Relaxed surfaces of Ba2CuNbO6 (Fm-3m)

Miller indices refer to the conventional cell with roughly a = 8.1 Å. A slab's termination, or an adsorbate's site, needn't be the most stable one. Unless it was free, the lattice is the bulk crystal's, which may come from another functional.

A (111) slab (16 Ba, 8 Cu, 8 Nb and 48 O atoms), relaxed in r2SCAN:
80
Lattice="5.7019 0 0 0 9.8759 0 0 0 34.4222" pbc="T T F"
Cu 0 6.595 8.533
Ba 0 3.158 8.945
O 1.486 5.709 8.855
O 4.216 5.709 8.855
O 0 8.317 8.867
O 2.851 3.398 9.098
Ba 2.851 8.422 9.06
O 1.373 0.788 9.162
O 4.329 0.788 9.162
Nb 0 0.092 10.197
Nb 2.851 4.863 10.205
Ba 2.851 1.63 11.341
O 1.409 4.165 11.32
O 4.293 4.165 11.32
O 2.851 6.615 11.283
O 0 1.66 11.404
O 1.422 8.993 11.369
O 4.28 8.993 11.369
Ba 0 6.612 11.557
Cu 2.851 8.213 12.499
Cu 0 3.3 12.562
O 2.851 0.039 13.718
O 1.442 2.485 13.711
O 4.26 2.485 13.711
O 0 4.946 13.737
Ba 2.851 4.942 13.729
Ba 0 9.871 13.699
O 1.404 7.372 13.752
O 4.298 7.372 13.752
Nb 2.851 1.64 14.865
Nb 0 6.586 14.922
O 1.442 0.841 16.013
O 4.26 0.841 16.013
O 2.851 3.281 16.032
O 0 8.208 16.041
Ba 2.851 8.237 16.024
Ba 0 3.285 16.054
O 1.413 5.757 16.056
O 4.289 5.757 16.056
Cu 0 0.01 17.21
Cu 2.851 4.928 17.212
O 0 1.657 18.39
Ba 2.851 1.653 18.368
O 1.409 4.097 18.409
O 4.293 4.097 18.409
Ba 0 6.577 18.398
O 2.851 6.606 18.381
O 1.438 9.057 18.367
O 4.264 9.057 18.367
Nb 2.851 8.228 19.5
Nb 0 3.298 19.558
O 1.409 2.453 20.711
O 4.293 2.453 20.711
O 0 4.899 20.704
Ba 2.851 4.943 20.723
O 1.447 7.442 20.67
O 4.255 7.442 20.67
Ba 0 9.872 20.693
O 2.851 9.868 20.686
Cu 2.851 1.637 21.86
Cu 0 6.601 21.924
Ba 2.851 8.202 22.865
O 2.851 3.278 23.019
O 1.442 0.773 23.102
O 4.26 0.773 23.102
Ba 0 3.308 23.082
O 1.429 5.821 23.053
O 4.273 5.821 23.053
O 0 8.198 23.139
Nb 0 0.075 24.218
Nb 2.851 4.845 24.225
O 0 1.54 25.324
O 1.478 4.15 25.26
O 4.224 4.15 25.26
Ba 0 6.392 25.363
Ba 2.851 1.78 25.477
O 2.851 6.496 25.555
O 1.365 9.105 25.567
O 4.337 9.105 25.567
Cu 2.851 8.219 25.889

A (111) slab (8 Ba, 4 Cu, 4 Nb and 24 O atoms, net moment 0.5 μB), relaxed in r2SCAN with the first 20 atoms held:
40
Lattice="5.7019 0 0 -2.8509 4.938 0 0 0 33.2584" pbc="T T F"
O 1.41 0.814 12.568
O 4.292 0.814 12.568
Ba 0 3.292 12.556
O 2.851 3.31 12.568
Nb 0 0 13.719
O 0 1.628 14.871
Ba 2.851 1.646 14.883
O -1.441 4.124 14.871
O 1.441 4.124 14.871
Cu 0 3.292 16.047
Ba 0 0 17.211
O 2.851 0.018 17.224
O 1.441 2.46 17.224
O 4.261 2.46 17.224
Nb 2.851 1.646 18.375
O 1.441 0.832 19.526
O 4.261 0.832 19.526
Ba 0 3.292 19.539
O 2.851 3.274 19.526
Cu 0 0 20.703
Ba 2.851 1.646 7.818
O 0 1.684 7.995
O -1.393 4.096 7.995
O 1.393 4.096 7.995
Nb 0 3.292 8.89
Ba 0 0 10.146
O 2.851 0.052 10.291
O 1.471 2.443 10.291
O 4.231 2.443 10.291
Cu 2.851 1.646 11.388
Ba 2.851 1.646 21.737
O 0 1.653 21.984
O -1.42 4.112 21.984
O 1.42 4.112 21.984
Nb 0 3.292 23.074
Ba 0 0 24.209
O -1.337 2.52 24.338
O 1.337 2.52 24.338
O 0 4.836 24.338
Cu 2.851 1.646 24.792

A (110) slab (16 Ba, 8 Cu, 8 Nb and 48 O atoms), relaxed in r2SCAN:
80
Lattice="9.8759 0 0 -3.292 9.3111 0 0 0 27.173" pbc="T T F"
O 0.817 1.156 7.995
O 2.475 3.499 7.995
O 4.109 5.812 7.995
O 5.767 8.155 7.995
Nb 1.646 2.328 9.081
Nb 4.938 6.983 9.081
Ba 8.333 1.091 9.238
Ba 4.835 3.565 9.238
Ba 1.749 5.746 9.238
Ba -1.749 8.22 9.238
O 3.377 1.104 9.275
O -0.085 3.552 9.275
O 6.669 5.759 9.275
O 3.207 8.207 9.275
Cu 4.938 0 9.598
Cu -1.646 4.656 9.598
O 5.833 1.268 10.601
O 7.335 3.387 10.601
O -0.751 5.924 10.601
O 0.751 8.043 10.601
O 0.822 1.162 10.767
O 2.47 3.493 10.767
O 4.114 5.818 10.767
O 5.762 8.149 10.767
Cu 0 0 12.119
Ba 3.233 1.206 12.116
O 8.208 1.18 12.141
Ba 0.059 3.45 12.116
O 4.96 3.476 12.141
Cu 3.292 4.656 12.119
O 1.624 5.835 12.141
Ba 6.525 5.861 12.116
O -1.624 8.131 12.141
Ba 3.351 8.105 12.116
Nb 6.584 2.328 12.204
Nb 0 6.983 12.204
O 5.765 1.17 13.492
O 7.403 3.486 13.492
O -0.819 5.825 13.492
O 0.819 8.142 13.492
O 0.827 1.17 13.681
O 2.465 3.486 13.681
O 4.119 5.825 13.681
O 5.757 8.142 13.681
O 3.27 1.18 15.032
Nb 1.646 2.328 14.969
O 0.022 3.476 15.032
O 6.562 5.835 15.032
Nb 4.938 6.983 14.969
O 3.314 8.131 15.032
Cu 4.938 0 15.054
Ba 8.171 1.206 15.057
Ba 4.997 3.45 15.057
Cu -1.646 4.656 15.054
Ba 1.587 5.861 15.057
Ba -1.587 8.105 15.057
O 5.76 1.162 16.406
O 7.408 3.493 16.406
O -0.824 5.818 16.406
O 0.824 8.149 16.406
O 0.895 1.268 16.572
O 2.397 3.387 16.572
O 4.187 5.924 16.572
O 5.689 8.043 16.572
Cu 0 0 17.575
Cu 3.292 4.656 17.575
Ba 3.395 1.091 17.935
O 8.315 1.104 17.898
Ba -0.103 3.565 17.935
O 4.853 3.552 17.898
Ba 6.687 5.746 17.935
O 1.731 5.759 17.898
O -1.731 8.207 17.898
Ba 3.189 8.22 17.935
Nb 6.584 2.328 18.092
Nb 0 6.983 18.092
O 5.755 1.156 19.178
O 7.413 3.499 19.178
O -0.829 5.812 19.178
O 0.829 8.155 19.178

A (331) slab (12 Ba, 6 Cu, 6 Nb and 36 O atoms, net moment 0.5 μB), relaxed in r2SCAN with the first 21 atoms held:
60
Lattice="5.7019 0 0 2.8509 12.427 0 0 0 27.7947" pbc="T T F"
Cu 0 0 12.047
O 1.41 4.248 12.495
O 4.292 4.248 12.495
O 2.851 10.444 12.515
Ba 5.702 10.465 12.51
Nb 2.851 8.503 12.972
O 1.441 0.331 13.45
O 4.261 0.331 13.45
Ba 5.702 6.541 13.435
O 2.851 6.562 13.43
Cu 2.851 4.578 13.897
O 4.261 8.826 14.345
O 7.143 8.826 14.345
O 2.851 2.595 14.365
Ba 5.702 2.616 14.36
Nb 2.851 0.654 14.822
O 1.41 4.909 15.3
O 4.292 4.909 15.3
Ba 2.851 11.119 15.285
O 5.702 11.14 15.28
Cu 5.702 9.157 15.747
O 4.263 11.395 8.012
O 7.142 11.395 8.013
O 2.851 1.227 8.628
Ba 5.702 1.072 8.734
Cu 2.851 2.959 8.954
Nb 5.702 11.545 9.103
O 1.395 3.74 9.678
O 4.307 3.74 9.678
Ba 2.851 9.88 9.697
O 5.702 9.647 9.751
Cu 5.702 7.87 10.462
Ba 2.851 5.845 10.743
O 5.702 5.958 10.662
O 4.272 12.094 10.675
O 7.132 12.094 10.675
Nb 5.702 3.956 11.148
O 5.702 2.042 11.48
O 4.148 8.145 11.524
O 7.256 8.145 11.524
Ba 2.851 1.805 11.68
O 1.539 1.013 16.248
O 4.163 1.012 16.248
O 5.702 7.208 16.213
Ba 2.851 7.205 16.281
Nb 5.702 5.278 16.833
O 4.357 9.557 17.106
O 7.046 9.556 17.106
O 5.702 3.191 17.181
Ba 2.851 3.49 17.159
Cu 5.702 1.326 17.311
O 1.383 5.572 18.004
O 4.319 5.572 18.004
O 2.851 11.997 18.046
Ba 5.702 11.776 18.161
O 2.851 8.199 18.714
Nb 2.851 10.146 18.842
Ba 5.702 7.978 19.021
O 4.312 10.272 19.885
O 7.091 10.272 19.885

A (331) slab (12 Ba, 6 Cu, 6 Nb and 36 O atoms, net moment 0.2 μB), relaxed in r2SCAN with the first 21 atoms held:
60
Lattice="5.7019 0 0 2.8509 12.427 0 0 0 27.7947" pbc="T T F"
Cu 0 0 12.047
O 1.41 4.248 12.495
O 4.292 4.248 12.495
O 2.851 10.444 12.515
Ba 5.702 10.465 12.51
Nb 2.851 8.503 12.972
O 1.441 0.331 13.45
O 4.261 0.331 13.45
Ba 5.702 6.541 13.435
O 2.851 6.562 13.43
Cu 2.851 4.578 13.897
O 4.261 8.826 14.345
O 7.143 8.826 14.345
O 2.851 2.595 14.365
Ba 5.702 2.616 14.36
Nb 2.851 0.654 14.822
O 1.41 4.909 15.3
O 4.292 4.909 15.3
Ba 2.851 11.119 15.285
O 5.702 11.14 15.28
Cu 5.702 9.157 15.747
O 4.262 11.39 8.011
O 7.145 11.389 8.01
O 2.853 1.216 8.632
Ba 5.703 1.074 8.736
Cu 2.852 2.953 8.954
Nb 5.704 11.548 9.097
O 1.397 3.738 9.685
O 4.307 3.739 9.684
O 5.704 9.647 9.749
Ba 2.853 9.88 9.695
Cu 5.704 7.872 10.463
Ba 2.852 5.84 10.743
O 5.703 5.96 10.663
O 4.271 12.092 10.675
O 7.133 12.092 10.675
Nb 5.702 3.954 11.14
O 5.702 2.04 11.483
O 4.154 8.145 11.522
O 7.256 8.144 11.52
Ba 2.851 1.809 11.68
O 1.512 1.022 16.235
O 5.713 7.205 16.227
O 4.147 1.009 16.255
Ba 2.854 7.239 16.293
Nb 5.7 5.296 16.826
O 4.352 9.574 17.104
O 5.678 3.183 17.188
Ba 2.847 3.482 17.163
O 7.096 9.533 17.16
Cu 5.68 1.325 17.308
O 1.382 5.511 18.004
O 4.315 5.601 18.008
O 2.834 11.996 18.044
Ba 5.597 11.751 18.141
O 2.487 8.184 18.719
Nb 2.717 10.139 18.826
Ba 5.57 7.946 19.056
O 4.221 10.092 19.841
O 7.021 10.434 19.907

A (221) slab (32 Ba, 16 Cu, 16 Nb and 96 O atoms, net moment 1.1 μB), relaxed in r2SCAN with the first 72 atoms held:
160
Lattice="11.4038 0 0 0 17.1056 0 0 0 27.8955" pbc="T T F"
Cu 2.851 2.851 11.932
Cu 8.553 2.851 11.932
O 1.441 7.122 11.946
O 4.261 7.122 11.946
O 7.143 7.122 11.946
O 9.963 7.122 11.946
Nb 0 11.404 11.932
Nb 5.702 11.404 11.932
O 1.441 15.685 11.917
O 4.261 15.685 11.917
O 7.143 15.685 11.917
O 9.963 15.685 11.917
Ba 0 4.752 12.604
O 2.851 4.772 12.611
Ba 5.702 4.752 12.604
O 8.553 4.772 12.611
O 0 13.284 12.597
Ba 2.851 13.304 12.604
O 5.702 13.284 12.597
Ba 8.553 13.304 12.604
O 1.41 2.371 13.29
O 4.292 2.371 13.29
O 7.112 2.371 13.29
O 9.994 2.371 13.29
Nb 2.851 6.652 13.276
Nb 8.553 6.652 13.276
O 1.41 10.934 13.261
O 4.292 10.934 13.261
O 7.112 10.934 13.261
O 9.994 10.934 13.261
Cu 0 15.205 13.276
Cu 5.702 15.205 13.276
Ba 2.851 0 13.948
Ba 8.553 0 13.948
O 2.851 8.532 13.941
O 8.553 8.532 13.941
Ba 0 8.553 13.948
Ba 5.702 8.553 13.948
O 0 0.02 13.955
O 5.702 0.02 13.955
Nb 0 1.901 14.62
Nb 5.702 1.901 14.62
O 1.441 6.182 14.605
O 4.261 6.182 14.605
O 7.143 6.182 14.605
O 9.963 6.182 14.605
Cu 2.851 10.453 14.62
Cu 8.553 10.453 14.62
O 1.441 14.725 14.634
O 4.261 14.725 14.634
O 7.143 14.725 14.634
O 9.963 14.725 14.634
O 0 3.781 15.284
Ba 2.851 3.801 15.292
O 5.702 3.781 15.284
Ba 8.553 3.801 15.292
Ba 0 12.354 15.292
O 2.851 12.375 15.299
Ba 5.702 12.354 15.292
O 8.553 12.375 15.299
O 1.41 1.431 15.949
O 4.292 1.431 15.949
O 7.112 1.431 15.949
O 9.994 1.431 15.949
Cu 0 5.702 15.964
Cu 5.702 5.702 15.964
O 1.41 9.973 15.978
O 4.292 9.973 15.978
O 7.112 9.973 15.978
O 9.994 9.973 15.978
Nb 2.851 14.255 15.964
Nb 8.553 14.255 15.964
O 1.441 4.287 8.006
O 4.218 4.417 7.99
O 7.169 4.426 8.017
O 9.943 4.274 8.052
O 11.393 2.006 8.348
Ba 8.393 2.065 8.441
Cu 11.385 0.264 8.503
Ba 3.001 2.022 8.482
O 5.709 2.152 8.619
Nb 5.677 3.982 8.978
Nb 0.019 4.006 9.074
O 1.461 16.605 9.098
O 9.937 16.571 9.141
O 7.194 16.59 9.315
O 4.235 16.686 9.329
Cu 8.558 12.552 9.746
O 8.555 14.305 9.695
Ba 2.855 5.64 9.846
Ba 8.547 5.64 9.827
Ba 5.537 14.317 9.821
O 0.001 5.887 9.884
O 5.695 6.012 9.873
Ba 0.195 14.236 9.95
O 2.833 14.394 9.955
O 7.128 11.784 10.495
O 9.982 11.785 10.509
Nb 2.936 16.177 10.531
O 9.971 3.339 10.608
O 1.386 3.359 10.609
O 4.239 3.441 10.616
O 7.202 3.425 10.61
Nb 8.474 16.246 10.567
O 1.298 11.821 10.678
O 4.404 11.836 10.682
Cu 0.003 7.553 10.808
Cu 5.703 7.563 10.826
Ba 5.671 1.081 11.116
O 2.806 1.013 11.233
O 8.577 0.96 11.203
O 11.367 9.418 11.219
Ba 2.857 9.71 11.243
O 5.74 9.445 11.26
Ba 0.028 1.033 11.37
Ba 8.552 9.525 11.356
Ba 2.823 7.52 16.525
Ba 5.702 16.134 16.54
O 8.514 16.214 16.635
O 0.042 7.542 16.658
O 5.674 7.592 16.696
Ba 11.398 15.95 16.651
O 2.888 16.241 16.676
Ba 8.583 7.47 16.778
Cu 2.85 1 17.088
Cu 8.552 0.99 17.069
O 1.553 13.839 17.217
O 9.851 13.823 17.214
O 7.067 5.132 17.274
O 10.032 5.109 17.289
O 1.442 5.196 17.292
O 4.26 5.213 17.277
Nb 5.781 9.413 17.329
Nb 11.318 9.479 17.365
O 4.272 13.873 17.388
O 7.126 13.875 17.401
O 0.02 11.262 17.941
Ba 2.653 11.422 17.946
O 8.559 2.543 18.022
O 2.856 2.667 18.01
Ba 0.004 2.909 18.057
Ba 5.715 2.922 18.058
Ba 8.72 11.342 18.076
Cu 5.696 13.107 18.149
O 5.705 11.354 18.199
O 10.018 8.974 18.567
O 7.06 9.064 18.581
Nb 2.864 4.549 18.818
O 1.389 9.046 18.798
O 4.316 9.098 18.751
Nb 8.567 4.57 18.917
O 8.544 6.4 19.276
Ba 5.864 6.486 19.445
Ba 11.255 6.531 19.42
Cu 2.874 8.289 19.392
O 2.886 6.547 19.546
O 7.09 4.121 19.888
O 10.039 4.139 19.898
O 1.408 4.289 19.862
O 4.31 4.263 19.868
